Relaxed structures: amorphous In20Ge17Se57Te6

A learned potential made each cell by melting and quenching, and DFT then relaxed it at 0 K.

A cell of the glass, with its volume free (17 Ge, 20 In, 57 Se and 6 Te atoms), relaxed in r2SCAN+rVV10:
100
Lattice="14.3542 0 0 0 14.3542 0 0 0 14.3542" pbc="T T T"
Se 1.151 1.323 0.201
Se 4.1 6.52 0.248
Se 11.424 9.902 0.607
Ge 4.772 8.76 0.727
Se 0.236 4.997 0.793
Te 6.76 12.105 0.845
Se 11.021 6.253 1.028
Ge 7.135 9.527 1.043
In 12.361 12.285 1.049
In 6.612 3.523 1.107
Se 0.586 12.02 1.203
Se 4.015 3.482 1.369
Se 7.17 5.998 1.431
In 1.752 7.356 1.631
Se 3.117 9.727 2.124
Te 11.054 0.057 2.204
Se 4.137 14.045 2.236
Ge 12.956 6.07 2.264
Se 8.678 2.509 2.502
In 9.3 5.11 2.567
In 1.399 14.277 2.571
Se 8.637 9.23 2.841
Se 13.817 8.201 2.878
Se 13.158 0.895 3.371
In 4.195 1.978 3.502
Se 2.628 6.126 3.798
Se 13.227 4.584 4.082
Se 1.762 2.1 4.379
In 3.849 8.605 4.475
Se 5.432 10.813 4.595
Ge 7.099 9.235 4.68
Se 5.997 7.163 4.845
Se 7.569 13.994 4.831
Se 1.52 12.625 4.859
Se 5.702 3.254 5.148
In 8.359 2.693 5.183
Se 9.476 5.256 5.158
In 0.522 6.873 5.186
Te 11.307 11.684 5.328
In 13.411 13.488 5.333
Se 12.331 7.579 5.976
Ge 11.78 5.077 6.065
Se 10.599 1.333 6.249
Ge 9.596 13.471 6.156
Se 1.921 9.047 6.347
Se 5.81 13.634 6.341
In 2.155 0.37 6.38
Se 8.71 9.496 6.445
Se 14.023 0.925 7.279
In 5.614 1.654 7.388
Te 0.897 5.103 7.52
Se 7.024 6.007 7.49
Se 7.776 2.977 7.918
Se 3.383 5.605 7.854
Ge 7.339 8.299 7.933
Se 3.177 2.129 8.11
Ge 3.16 7.971 8.104
Se 8.905 12.971 8.339
Te 12.277 8.393 8.382
In 9.413 1.125 8.734
Te 5.159 9.591 8.657
Se 2.341 12.79 8.654
Se 12.437 12.85 9.055
Ge 0.236 13.826 9.101
Se 10.593 4.739 9.407
Ge 8.33 5.583 9.447
In 14.218 6.8 9.686
Se 8.711 8.011 9.903
Se 6.089 0.535 10.145
Se 1.976 8.441 10.145
In 3.349 0.489 10.302
Se 0.677 0.776 11.013
Se 5.375 6.389 11.126
Se 7.055 11.523 11.107
Se 10.928 10.187 11.232
Se 9.614 1.423 11.278
Ge 7.046 4.648 11.34
Ge 12.39 12.045 11.257
Se 1.067 4.893 11.447
Ge 10.306 3.657 11.531
In 6.608 8.838 11.496
Ge 5.974 2.363 11.651
Se 0.171 11.155 11.718
Se 3.677 2.752 11.955
Se 12.342 6.934 11.954
In 2.747 6.812 12.262
Se 12.325 3.176 12.695
Se 3.648 13.284 12.685
Se 4.388 9.761 12.907
Ge 5.574 11.887 12.9
Se 8.8 4.872 12.972
Ge 13.575 5.169 12.958
Se 12.027 13.61 12.993
In 13.114 9.236 13.065
Ge 9.601 10.936 13.289
In 0.471 13.479 13.274
Se 8.407 8.647 13.551
Se 6.732 1.468 13.732
Se 1.196 8.503 13.674
In 3.857 1.187 14.304

A cell of the glass, with its volume free (17 Ge, 20 In, 57 Se and 6 Te atoms), relaxed in r2SCAN+rVV10:
100
Lattice="14.2257 0 0 0 14.2257 0 0 0 14.2257" pbc="T T T"
Se 10.625 2.629 0.036
Ge 2.627 13.985 0.108
Se 11.26 10.849 0.226
Se 9.717 7.002 0.513
Se 2.804 6.333 0.982
Se 7.776 10.331 1.024
Ge 1.117 10.801 1.125
Se 4.911 12.97 1.054
Se 3.303 2.074 1.217
Ge 4.163 8.273 1.152
Te 13.893 8.447 1.307
In 12.826 2.114 1.591
Se 12.27 13.772 1.657
Se 0.133 4.256 1.798
In 5.043 5.182 1.809
In 5.825 1.028 2.06
Se 1.268 12.962 2.196
In 9.649 9.041 2.274
Se 6.008 7.583 2.486
Se 2.845 9.775 2.49
Se 6.78 3.443 2.68
Ge 1.919 3.105 2.852
Se 8.24 0.073 3.066
Se 12.077 8.358 3.136
In 3.705 12.284 3.353
Te 8.869 5.757 3.97
Se 11.433 2.357 4.069
Se 3.311 4.537 4.096
Se 0.917 1.471 4.22
Te 6.223 11.062 4.318
Se 10.102 11.523 4.353
In 11.359 13.902 4.406
Se 4.84 0.526 4.652
Se 9.313 8.176 4.73
Ge 6.939 13.555 4.843
Se 13.648 5.293 4.916
In 12.448 10.252 5.125
Se 13.694 12.638 5.075
Ge 13.475 2.957 5.166
In 5.397 3.199 5.191
Se 0.438 8.807 5.244
Te 2.363 12.446 6.142
Se 5.596 5.737 6.25
Ge 7.89 5.16 6.312
Se 3.871 8.76 6.267
Se 7.884 2.747 6.372
Ge 1.818 9.905 6.741
Ge 5.42 10.474 6.759
In 9.731 11.962 7.083
Se 7.59 13.529 7.077
Se 11.193 14.218 7.127
Ge 13.966 5.196 7.292
Se 13.725 2.815 7.505
Se 1.842 6.324 7.544
Se 3.666 2.568 7.57
Se 7.47 9.525 7.602
Se 11.756 10.349 7.648
Ge 13.096 12.643 7.605
Se 4.348 12.314 7.785
Se 9.23 6.189 7.905
Ge 6.661 1.886 8.466
In 3.902 5.012 8.572
Se 12.617 6.431 8.74
Se 1.219 10.139 8.989
In 0.516 7.686 9.54
In 7.304 6.485 9.588
Se 4.839 7.42 9.557
Se 6.258 4.028 9.836
Ge 7.698 10.186 9.924
Se 9.514 11.713 9.931
Se 1.084 0.136 9.952
Se 8.794 1.307 9.976
In 3.059 1.864 10.076
Se 12.315 2.687 10.475
Se 5.916 11.421 10.773
Se 2.681 4.256 10.986
In 7.672 13.406 10.991
Se 12.338 9.095 11.155
Se 8.349 8.286 11.257
Ge 13.771 1.064 11.459
Se 12.08 13.508 11.525
In 7.857 3.037 11.719
Se 9.538 4.99 11.68
Te 4.936 0.46 11.809
In 4.228 6.859 12.061
Te 1.483 7.441 12.18
Ge 11.467 3.856 12.352
In 13.023 11.211 12.473
Se 12.943 5.567 12.929
Ge 1.176 4.735 13.082
Se 1.37 11.284 13.062
Ge 9.071 10.989 13.198
Se 5.987 2.192 13.347
Se 4.85 9.249 13.329
Se 6.152 5.592 13.364
Se 0.373 1.819 13.484
In 11.719 8.153 13.483
Se 8.376 13.422 13.585
In 10.819 0.007 13.776
In 7.25 7.958 13.969

A cell of the glass, with its volume free (17 Ge, 20 In, 57 Se and 6 Te atoms), relaxed in r2SCAN+rVV10:
100
Lattice="14.1742 0 0 0 14.1742 0 0 0 14.1742" pbc="T T T"
In 10.424 7.304 0.061
In 3.371 13.122 0.285
Se 4.758 7.663 0.534
Se 8.253 6.029 0.615
In 11.827 0.168 0.799
Se 13.934 3.073 1.047
Se 0.458 7.968 1.044
Se 5.779 13.606 1.054
Se 2.47 10.765 1.382
Se 3.444 4.321 1.622
Ge 5.045 1.656 1.748
Se 12.217 11.65 1.703
Ge 13.075 5.624 2.046
Se 1.793 0.274 2.065
Se 7.066 3.171 2.112
In 6.773 7.821 2.219
In 2.46 6.709 2.297
Se 11.377 7.88 2.489
Te 6.733 10.65 2.591
In 9.655 2.193 2.693
In 0.218 11.113 2.937
Se 8.625 13.854 2.945
Ge 4.211 10.41 3.024
In 1.499 3.159 3.063
Se 12.107 1.017 3.297
Se 11.134 4.319 3.508
Se 4.011 8.221 3.895
In 10.966 12.847 3.854
Ge 10.201 6.452 3.976
Se 0.757 5.482 4.071
Se 7.846 6.566 4.281
Ge 1.931 13.692 4.315
Ge 6.577 3.029 4.415
Se 9.948 10.387 4.373
Se 0.314 9.001 4.52
Se 5.408 1.001 4.788
Se 3.577 11.884 4.958
Se 0.008 12.645 5.126
Se 1.755 1.694 5.387
Te 4.867 4.781 5.413
In 8.058 0.136 5.453
Se 8.624 2.736 5.554
In 12.089 9.283 5.661
Se 11.409 6.808 5.992
Se 6.776 12.116 6.266
In 1.917 10.05 6.409
Ge 8.994 11.178 6.442
Se 10.276 13.233 6.664
In 4.03 2.059 6.93
Se 3.093 7.733 6.974
Te 13.366 3.897 7.078
Se 8.604 5.908 7.237
Se 8.417 9.147 7.445
Ge 6.462 4.947 7.457
Se 12.373 10.453 7.916
Se 4.056 13.836 8.111
Te 11.101 2.878 8.187
Se 6.515 2.712 8.458
Te 1.189 7.061 8.492
Ge 6.45 12.942 8.747
In 10.572 8.89 8.848
Se 1.605 11.06 8.836
Ge 0.52 2.832 9.065
Se 2.874 3.216 9.133
Ge 9.877 5.051 9.088
Se 5.475 10.713 9.06
Se 0.329 0.401 9.215
Se 5.296 6.064 9.167
Se 11.382 6.67 9.888
Ge 1.582 9.059 10.079
In 2.836 0.572 10.281
Ge 6.384 4.262 10.313
Se 9.353 10.89 10.342
Se 10.476 0.157 10.519
Se 8.651 4.275 11.024
Se 7.364 7.859 10.956
In 12.751 1.168 11.162
Se 13.768 3.535 11.15
Ge 4.665 10.799 11.235
Se 13.694 8.914 11.409
Se 6.467 0.908 11.629
Se 3.445 8.789 11.593
Se 2.951 12.446 11.859
Ge 8.132 9.746 12.061
In 10.938 12.043 12.062
Se 1.866 5.944 12.183
Se 5.072 4.422 12.268
Se 13.502 11.787 12.391
In 8.915 0.943 12.548
Se 2.949 1.616 12.844
Se 6.354 11.129 12.875
In 6.429 6.657 13.04
Ge 0.045 7.177 13.011
Se 12.284 5.796 13.225
Se 13.808 14.046 13.222
Ge 5.353 2.12 13.377
In 1.703 3.862 13.705
Se 9.714 9.747 13.834
Te 10.416 2.723 14.055
Se 9.603 13.054 14.081

A cell of the glass, with its volume free (17 Ge, 20 In, 57 Se and 6 Te atoms), relaxed in r2SCAN+rVV10:
100
Lattice="14.2234 0 0 0 14.2234 0 0 0 14.2234" pbc="T T T"
Ge 2.166 1.384 0.022
Se 11.788 6.974 0.234
In 7.343 4.133 0.283
Ge 8.403 8.917 0.288
Ge 12.603 4.746 0.456
Se 14.09 1.197 0.63
In 4.779 8.54 0.77
Ge 1.855 6.75 1.026
Ge 5.523 1.09 1.069
Se 3.58 2.384 1.641
Se 8.004 6.395 1.587
Se 11.213 13.962 1.572
Ge 7.245 12.002 1.686
Se 0.398 4.463 1.761
Se 5.165 13.103 1.93
Se 7.393 2.184 1.973
Ge 10.318 6.302 1.998
Se 10.89 10.307 2.054
Se 10.995 3.987 2.158
Se 0.407 8.209 2.249
Se 6.808 9.663 2.169
Se 3.871 6.918 2.636
Se 14.148 11.703 2.772
In 13.966 0.069 3.02
Ge 10.51 12.352 3.166
Se 2.41 0.05 3.636
Se 3.419 10.533 3.651
Se 8.251 12.761 3.67
In 13.189 4.303 4.017
Te 10.97 7.791 4.019
Ge 1.741 12.123 4.188
In 1.94 8.322 4.345
Se 9.395 1.923 4.697
Se 13.228 1.757 4.979
Se 8.086 5.318 5.278
Se 11.63 12.695 5.257
Se 1.03 5.732 5.388
Se 11.495 5.72 5.562
Se 13.77 9.373 5.572
Ge 11.133 0.753 5.784
Se 2.23 2.333 5.77
Te 4.821 4.847 5.867
Se 5.168 13.131 5.947
Se 6.928 9.305 5.953
In 4.608 10.548 6.041
Ge 8.447 3.299 6.398
Se 1.146 12.426 6.565
Ge 2.523 4.43 6.825
In 6.383 6.867 6.757
In 13.386 7.084 6.838
In 2.993 0.1 6.883
Se 3.102 8.572 6.899
Se 8.618 12.375 7.284
Se 6.719 2.088 7.431
Se 10.263 8.478 7.589
In 0.956 9.942 7.767
Te 11.282 1.009 8.344
In 6.401 13.555 8.311
In 8.021 10.01 8.376
Te 10.007 3.864 8.565
Te 13.384 4.223 8.768
Ge 9.5 6.601 8.903
Se 12.46 11.675 8.861
Se 5.466 11.045 9.121
Se 13.895 8.057 9.195
Se 3.906 0.501 9.331
Se 7.206 7.302 9.286
Te 1.867 4.39 9.371
In 9.738 12.982 9.593
In 7.528 2.741 9.997
Se 5.229 4.175 10.028
In 11.509 9.371 9.953
Se 1.605 10.778 10.414
Se 7.604 0.163 10.556
Se 3.802 7.591 10.634
Se 9.147 10.554 10.708
Se 10.509 7.068 11.078
Ge 12.778 12.416 11.07
In 2.772 13.108 11.055
In 12.713 5.548 11.169
Se 0.215 14.097 11.34
Se 5.096 11.356 11.426
Ge 3.335 9.654 11.63
In 6.261 6.031 11.738
Ge 2.256 5.946 11.944
Se 11.02 13.808 11.885
Se 8.414 4.358 12.117
Se 1.922 2.559 12.236
In 4.463 3.004 12.251
Se 0.178 7.084 12.406
Se 12.588 10.488 12.502
Se 12.361 3.486 12.753
Se 6.495 8.426 12.932
Se 5.745 0.87 12.968
Se 8.167 11.833 13.744
Ge 0.122 13.091 13.802
Se 2.664 13.267 13.843
Se 4.927 5.026 13.876
Se 2.668 9.672 13.888
In 10.818 11.964 13.995

A cell of the glass, with its volume free (17 Ge, 20 In, 57 Se and 6 Te atoms), relaxed in r2SCAN+rVV10:
100
Lattice="14.1155 0 0 0 14.1155 0 0 0 14.1155" pbc="T T T"
In 10.651 6.464 0.244
Se 2.025 11.295 0.206
Ge 3.059 13.454 0.245
In 7.342 0.677 0.405
Se 5.622 2.855 0.355
Se 12.284 4.25 0.539
Se 5.286 6.538 0.493
Se 12.324 11.44 0.856
Ge 3.191 7.892 1.021
Se 2.08 1.387 1.078
Se 8.509 5.198 1.143
Se 8.569 12.467 1.148
Te 1.994 5.394 1.274
Se 5.029 13.209 1.537
In 10.159 3.151 1.784
In 4.464 1.576 2.395
Se 11.947 0.705 2.475
Se 8.036 1.867 2.77
Se 11.26 7.685 2.784
Te 7.652 9.206 2.867
In 7.062 6.43 3.02
Se 0.21 9.843 3.3
In 13.252 12.556 3.344
Se 4.993 4.834 3.538
Ge 0.538 5.466 3.544
Se 4.151 9.91 3.538
Se 1.768 13.145 3.5
In 9.522 13.955 3.677
Se 1.129 3.238 4.052
Ge 12.311 6.103 4.193
Ge 2.154 10.947 4.191
Se 7.001 13.216 4.402
Se 10.915 11.736 4.505
In 12.958 2.028 4.587
Te 10.906 3.951 4.599
Ge 9.653 8.511 4.645
Se 4.065 1.519 4.986
Se 1.978 6.799 4.971
In 6.185 10.806 4.964
Se 8.45 6.322 5.37
Ge 5.148 3.593 5.521
In 0.125 8.775 5.694
Se 13.582 13.939 5.946
Se 9.955 1 6.096
Se 12.416 7.097 6.359
Ge 11.342 13.28 6.366
Se 7.214 2.959 6.519
In 6.179 0.354 6.644
Se 2.023 10.395 6.583
Se 8.101 10.082 6.848
Se 4.521 8.189 6.97
In 7.038 7.647 7.14
Se 4.831 12.074 7.144
In 1.606 5.399 7.159
Se 0.017 3.358 7.412
Se 4.042 4.345 7.45
Se 13.043 10.803 7.62
Se 10.522 4.76 8.263
Se 11.141 12.007 8.348
Ge 6.729 11.347 8.381
Se 8.12 13.32 8.51
Se 1.04 0.216 8.939
In 1.02 11.755 8.88
Se 4.955 1.17 9.109
In 6.222 3.661 9.136
Ge 12.583 3.866 9.096
Ge 3.976 7.908 9.239
Se 7.468 6.279 9.31
Se 10.593 8.415 9.367
Se 2.051 6.465 9.539
Ge 10.811 6.219 10.113
Ge 6.99 0.563 10.167
Se 8.298 2.452 10.28
Se 12.129 1.936 10.374
Te 2.945 10.096 10.41
Se 6.255 10.318 10.363
Te 0.555 8.593 10.698
Se 13.05 5.548 10.761
Ge 5.674 6.878 10.796
Ge 1.274 0.777 11.194
Se 1.646 3.102 11.347
Se 5.007 4.677 11.306
Se 13.541 11.004 11.281
Se 9.852 11.869 11.597
In 10.668 9.386 11.758
Se 9.517 5.389 11.943
Se 3.412 13.978 11.993
Se 6.51 13.598 12.236
In 11.331 3.484 12.301
In 7.614 11.173 12.92
Te 13.546 0.297 12.994
In 3.505 2.477 13.017
Ge 6.19 8.044 13.007
Se 12.295 8.156 13.29
Se 8.524 8.571 13.329
Ge 14.059 11.933 13.425
Se 9.787 1.58 13.548
Se 1.498 6.987 13.459
Se 5.252 10.131 13.568
In 10.649 13.17 13.79
